Relaxed structures: F-43m GaP(100) on I-42d CaGeN2(001)

2 cells of GaP(100) on 1 of CaGeN2(001), with [001] along [010]; the film is strained by +0.0% and +0.0% in the plane and +0.0% along its normal. The learned potential PET-MAD placed the film on the substrate, for up to three pairs of terminations. DFT then relaxed up to 6 Å on each side of the interface, with the rest of the substrate held and the rest of the film rigid, and the same atoms of each slab alone.

The strained slab of F-43m GaP(100) alone (14 Ga and 14 P atoms), relaxed in r2SCAN+rVV10:
28
Lattice="5.4352 0 0 0 5.4352 0 0 0 33.6" pbc="T T F"
P 1.077 4.19 7.019
Ga 0.151 3.081 8.703
Ga 2.185 5.116 8.703
P 1.174 1.389 9.989
P 3.876 4.09 9.988
Ga 5.222 0.041 11.356
Ga 2.53 2.734 11.378
P 3.879 1.383 12.733
P 1.155 4.107 12.719
Ga 2.517 0.027 14.083
Ga 5.235 2.744 14.083
P 1.159 1.385 15.442
P 3.876 4.103 15.442
Ga 5.235 0.027 16.8
Ga 2.517 2.744 16.8
P 3.876 1.385 18.159
P 1.159 4.103 18.159
Ga 2.517 0.027 19.518
Ga 5.235 2.744 19.518
P 1.157 1.385 20.854
P 3.874 4.101 20.884
Ga 5.253 0.044 22.222
Ga 2.498 2.722 22.229
P 3.878 1.381 23.604
P 1.159 4.107 23.604
Ga 4.91 3.072 24.883
Ga 2.849 5.132 24.891
P 3.843 4.058 26.578

The interface (11 Ca, 14 Ga, 11 Ge, 22 N and 14 P atoms), relaxed in r2SCAN+rVV10:
72
Lattice="5.4352 0 0 0 5.4352 0 0 0 51.2" pbc="T T F"
N 0.778 1.96 6.84
Ca 2.791 2.735 7.225
Ge 0.262 0.447 7.513
N 1.355 4.582 8.225
N 4.088 0.88 8.316
Ca 0.104 2.784 9.161
Ge 2.734 5.411 9.184
N 3.634 4.009 10.003
N 1.813 1.285 10.14
Ca 5.413 0.003 10.964
Ge 2.728 2.687 10.957
N 1.351 3.634 11.806
N 4.066 1.784 11.88
Ca 2.718 0 12.724
Ge 0 2.718 12.724
N 0.928 1.359 13.607
N 4.507 4.076 13.607
Ge 0 0 14.491
Ca 2.718 2.718 14.491
N 4.076 0.928 15.374
N 1.359 4.507 15.374
Ge 2.718 0 16.257
Ca 0 2.718 16.257
N 1.789 1.359 17.141
N 3.646 4.076 17.141
Ca 0 0 18.024
Ge 2.718 2.718 18.024
N 4.076 1.789 18.907
N 1.359 3.646 18.907
Ca 2.718 0 19.791
Ge 0 2.718 19.791
N 0.919 1.35 20.683
N 4.504 4.047 20.689
Ca 2.639 2.764 21.608
Ge 5.395 5.434 21.55
N 3.957 0.927 22.262
N 1.237 4.587 22.625
Ge 2.707 0.092 23.335
Ca 5.365 2.629 23.268
N 1.847 1.555 24.141
N 3.593 4.179 24.233
Ca 0.204 5.325 25.016
Ge 2.979 2.669 25.088
N 4.566 1.841 25.399
Ga 4.332 1.434 27.192
P 2.579 2.781 27.733
P 0.21 5.178 27.89
Ga 1.333 1.337 29.205
Ga 4.031 4.083 29.18
P 2.709 0.006 30.57
P 5.38 2.692 30.552
Ga 4.064 1.341 31.936
Ga 1.326 4.059 31.901
P 2.695 2.699 33.279
P 5.413 5.417 33.279
Ga 1.336 1.34 34.638
Ga 4.054 4.058 34.638
P 5.413 2.699 35.996
P 2.695 5.417 35.996
Ga 4.054 1.34 37.355
Ga 1.336 4.058 37.355
P 2.695 2.699 38.714
P 5.413 5.417 38.714
Ga 1.34 1.337 40.067
Ga 4.058 4.056 40.075
P 5.416 2.69 41.421
P 2.692 5.415 41.419
Ga 4.054 1.333 42.806
Ga 1.337 4.055 42.802
P 2.871 2.871 44.249
P 5.234 5.23 44.252
Ga 1.329 1.338 44.382

The strained slab of F-43m GaP(100) alone (14 Ga and 14 P atoms), relaxed in r2SCAN+rVV10:
28
Lattice="5.4352 0 0 0 5.4352 0 0 0 30.24" pbc="T T F"
Ga 4.068 1.335 6.666
P 2.532 2.873 6.86
P 0.171 5.234 6.859
Ga 1.352 1.335 8.31
Ga 4.07 4.053 8.31
P 5.428 2.694 9.688
P 2.71 5.41 9.688
Ga 4.069 1.334 11.045
Ga 1.352 4.052 11.045
P 2.71 2.692 12.404
P 5.428 5.41 12.404
Ga 1.351 1.334 13.762
Ga 4.069 4.051 13.762
P 5.428 2.692 15.121
P 2.71 5.41 15.121
Ga 4.069 1.334 16.48
Ga 1.351 4.051 16.48
P 2.71 2.692 17.838
P 5.428 5.41 17.838
Ga 1.355 1.33 19.192
Ga 4.073 4.049 19.2
P 5.431 2.683 20.546
P 2.708 5.408 20.543
Ga 4.07 1.326 21.93
Ga 1.352 4.048 21.927
P 2.887 2.865 23.374
P 5.25 5.223 23.376
Ga 1.345 1.331 23.506
